Relaxed structures: P6/mmm NbAu2(10-10) on I4/mcm CuAl2(110)

3 cells of NbAu2(10-10) on 2 of CuAl2(110), with [1-210] along [001]; the film is strained by +3.3% and +3.0% in the plane and −2.2% along its normal. The learned potential PET-MAD placed the film on the substrate, for up to three pairs of terminations. DFT then relaxed up to 6 Å on each side of the interface, with the rest of the substrate held and the rest of the film rigid, and the same atoms of each slab alone.

The interface (24 Al, 18 Au, 12 Cu and 9 Nb atoms), relaxed in r2SCAN+rVV10:
63
Lattice="4.7912 0 0 0 8.4711 0 0 0 38.4" pbc="T T F"
Al 4.788 2.121 7.672
Al 2.392 6.357 7.672
Cu 1.197 0.002 8.11
Cu 3.594 0 8.107
Cu 1.199 4.236 8.107
Cu 3.593 4.237 8.11
Al 2.395 2.119 8.82
Al 0 6.355 8.82
Al 4.79 0.754 10.212
Al 4.79 3.489 10.211
Al 2.394 4.99 10.212
Al 2.394 7.725 10.211
Al 2.396 2.118 11.546
Al 0 6.354 11.546
Cu 1.198 0 12.298
Cu 3.593 0 12.298
Cu 1.198 4.236 12.298
Cu 3.593 4.236 12.298
Al 0 2.118 13.068
Al 2.396 6.353 13.068
Al 2.401 0.765 14.414
Al 2.401 3.47 14.414
Al 0.005 5.012 14.402
Al 0.005 7.692 14.401
Al 0.012 2.116 15.754
Al 2.412 6.351 15.751
Cu 1.224 4.318 16.52
Cu 3.589 4.312 16.525
Cu 1.224 8.385 16.517
Cu 3.589 8.391 16.522
Al 2.407 2.115 17.266
Al 0.021 6.349 18.017
Al 0.017 0.801 18.377
Al 0.017 3.424 18.378
Al 2.416 4.585 19.044
Al 2.416 8.119 19.043
Nb 0.026 4.958 20.53
Nb 0.026 7.735 20.528
Nb 0.039 2.111 20.648
Au 2.424 6.346 21.521
Au 2.428 0.703 21.558
Au 2.428 3.518 21.558
Au 0.032 0.675 23.034
Au 0.032 3.546 23.034
Au 0.03 6.346 23.011
Nb 2.428 2.111 24.196
Nb 2.427 4.948 24.236
Nb 2.427 7.745 24.235
Au 0.031 0.701 25.669
Au 0.031 3.525 25.669
Au 0.031 6.349 25.669
Au 2.426 0.697 26.867
Au 2.426 3.521 26.867
Au 2.426 6.344 26.867
Nb 0.04 2.114 28.261
Nb 0.04 4.938 28.261
Nb 0.04 7.761 28.261
Au 2.43 0.7 29.519
Au 2.43 3.524 29.519
Au 2.43 6.347 29.519
Au 0.032 0.711 30.791
Au 0.032 3.534 30.791
Au 0.032 6.358 30.791

The strained slab of P6/mmm NbAu2(10-10) alone (18 Au and 9 Nb atoms), relaxed in r2SCAN+rVV10:
27
Lattice="4.7912 0 0 0 8.4711 0 0 0 24" pbc="T T F"
Nb 0.045 2.124 6.911
Nb 0.045 4.949 6.91
Nb 0.045 7.77 6.91
Au 2.44 0.712 7.727
Au 2.44 3.536 7.727
Au 2.44 6.359 7.728
Au 0.045 0.713 9.285
Au 0.045 3.537 9.285
Au 0.045 6.36 9.285
Nb 2.441 2.127 10.513
Nb 2.441 4.949 10.514
Nb 2.441 7.776 10.514
Au 0.046 0.723 11.931
Au 0.046 3.547 11.931
Au 0.046 6.371 11.931
Au 2.441 0.719 13.13
Au 2.441 3.542 13.13
Au 2.441 6.366 13.13
Nb 0.054 2.136 14.523
Nb 0.054 4.96 14.523
Nb 0.054 7.783 14.523
Au 2.444 0.722 15.781
Au 2.444 3.546 15.781
Au 2.444 6.369 15.781
Au 0.046 0.733 17.053
Au 0.046 3.557 17.053
Au 0.046 6.38 17.053

The interface (24 Al, 18 Au, 12 Cu and 9 Nb atoms), relaxed in r2SCAN+rVV10:
63
Lattice="4.7912 0 0 0 8.4711 0 0 0 36" pbc="T T F"
Al 4.783 0.748 6.514
Al 4.786 3.498 6.512
Al 2.387 4.984 6.514
Al 2.391 7.733 6.512
Al 2.391 2.121 7.763
Al 4.787 6.357 7.763
Cu 1.195 0.005 8.648
Cu 3.59 4.241 8.648
Cu 3.589 0.005 8.651
Cu 1.194 4.24 8.651
Al 4.786 2.123 9.351
Al 2.39 6.359 9.351
Al 2.392 0.781 10.747
Al 2.393 3.469 10.744
Al 4.788 5.017 10.747
Al 4.789 7.705 10.744
Al 0 2.118 12.071
Al 2.396 6.353 12.071
Cu 1.202 4.242 12.833
Cu 1.203 8.468 12.833
Cu 3.592 4.242 12.857
Cu 3.592 8.468 12.858
Al 2.393 2.12 13.593
Al 4.787 6.356 13.583
Al 4.769 0.725 14.923
Al 4.769 3.519 14.923
Al 2.383 5 14.992
Al 2.383 7.716 14.994
Al 2.28 2.123 16.271
Al 4.686 6.359 16.282
Cu 1.097 4.321 17.022
Cu 1.097 8.398 17.023
Al 4.665 2.124 17.259
Cu 3.498 4.256 17.28
Cu 3.498 8.463 17.283
Al 2.398 6.359 17.8
Nb 0.128 6.361 19.114
Nb 0.411 0.718 19.438
Nb 0.41 3.533 19.437
Au 2.758 2.126 20.332
Au 2.714 4.945 20.274
Au 2.715 7.778 20.273
Au 0.329 2.126 21.823
Au 0.316 4.988 21.771
Au 0.316 7.735 21.771
Nb 2.705 0.704 22.983
Nb 2.706 3.551 22.983
Nb 2.711 6.363 23.007
Au 0.305 2.131 24.431
Au 0.305 4.954 24.431
Au 0.305 7.778 24.431
Au 2.7 2.126 25.631
Au 2.7 4.95 25.631
Au 2.7 7.773 25.631
Nb 0.314 0.72 27.024
Nb 0.314 3.543 27.024
Nb 0.314 6.367 27.024
Au 2.704 2.129 28.282
Au 2.704 4.953 28.282
Au 2.704 7.777 28.282
Au 0.306 2.14 29.554
Au 0.306 4.964 29.554
Au 0.306 7.787 29.554

The interface (24 Al, 18 Au, 12 Cu and 9 Nb atoms), relaxed in r2SCAN+rVV10:
63
Lattice="4.7912 0 0 0 8.4711 0 0 0 36" pbc="T T F"
Al 4.788 2.121 6.529
Al 2.392 6.357 6.529
Cu 1.197 0.002 6.967
Cu 3.594 0 6.964
Cu 1.199 4.236 6.964
Cu 3.593 4.237 6.967
Al 2.395 2.119 7.677
Al 0 6.355 7.677
Al 4.79 0.754 9.069
Al 4.79 3.489 9.068
Al 2.394 4.99 9.069
Al 2.394 7.725 9.068
Al 2.396 2.118 10.403
Al 0 6.354 10.403
Cu 1.198 0 11.155
Cu 3.593 0 11.155
Cu 1.198 4.236 11.155
Cu 3.593 4.236 11.155
Al 0 2.118 11.925
Al 2.396 6.353 11.925
Al 2.378 0.775 13.255
Al 2.377 3.454 13.253
Al 4.784 5.006 13.262
Al 4.784 7.694 13.261
Al 2.41 6.346 14.616
Al 4.77 2.111 14.658
Cu 1.161 0.029 15.368
Cu 3.584 0.041 15.367
Cu 1.16 4.192 15.368
Cu 3.582 4.18 15.367
Al 4.758 6.345 16.26
Al 2.432 2.11 16.445
Al 2.298 5.072 17.274
Al 2.306 7.612 17.268
Al 0.192 0.715 17.662
Al 0.19 3.493 17.661
Au 3.938 6.337 18.751
Au 2.834 0.725 19.038
Au 2.832 3.474 19.033
Nb 0.554 2.099 20.3
Nb 0.704 4.811 20.427
Nb 0.703 7.859 20.429
Au 3.052 6.335 21.485
Au 3.065 0.673 21.694
Au 3.064 3.526 21.691
Au 0.667 0.697 22.936
Au 0.667 3.499 22.935
Au 0.656 6.333 22.898
Nb 3.058 2.1 24.246
Nb 3.058 4.923 24.246
Nb 3.058 7.747 24.246
Au 0.661 0.679 25.583
Au 0.661 3.503 25.583
Au 0.661 6.326 25.583
Au 3.056 0.687 26.806
Au 3.056 3.511 26.806
Au 3.056 6.335 26.806
Nb 0.656 2.089 28.162
Nb 0.656 4.913 28.162
Nb 0.656 7.736 28.162
Au 3.052 0.677 29.484
Au 3.052 3.501 29.484
Au 3.052 6.324 29.484

The strained slab of P6/mmm NbAu2(10-10) alone (18 Au and 9 Nb atoms), relaxed in r2SCAN+rVV10:
27
Lattice="4.7912 0 0 0 8.4711 0 0 0 24" pbc="T T F"
Au 2.315 6.347 6.706
Au 2.987 0.683 6.787
Au 2.992 3.543 6.789
Nb 0.631 4.613 8.01
Nb 0.62 8.08 7.997
Nb 0.496 2.108 8.079
Au 3.216 6.335 9.297
Au 2.966 0.683 9.462
Au 2.968 3.515 9.463
Au 0.791 6.336 10.599
Au 0.578 0.673 10.677
Au 0.58 3.526 10.679
Nb 3.031 2.098 11.994
Nb 3.031 4.922 11.994
Nb 3.031 7.745 11.994
Au 0.634 0.677 13.33
Au 0.634 3.501 13.33
Au 0.634 6.325 13.33
Au 3.029 0.686 14.553
Au 3.029 3.51 14.553
Au 3.029 6.333 14.553
Nb 0.629 2.087 15.909
Nb 0.629 4.911 15.909
Nb 0.629 7.735 15.909
Au 3.025 0.675 17.231
Au 3.025 3.499 17.231
Au 3.025 6.323 17.231
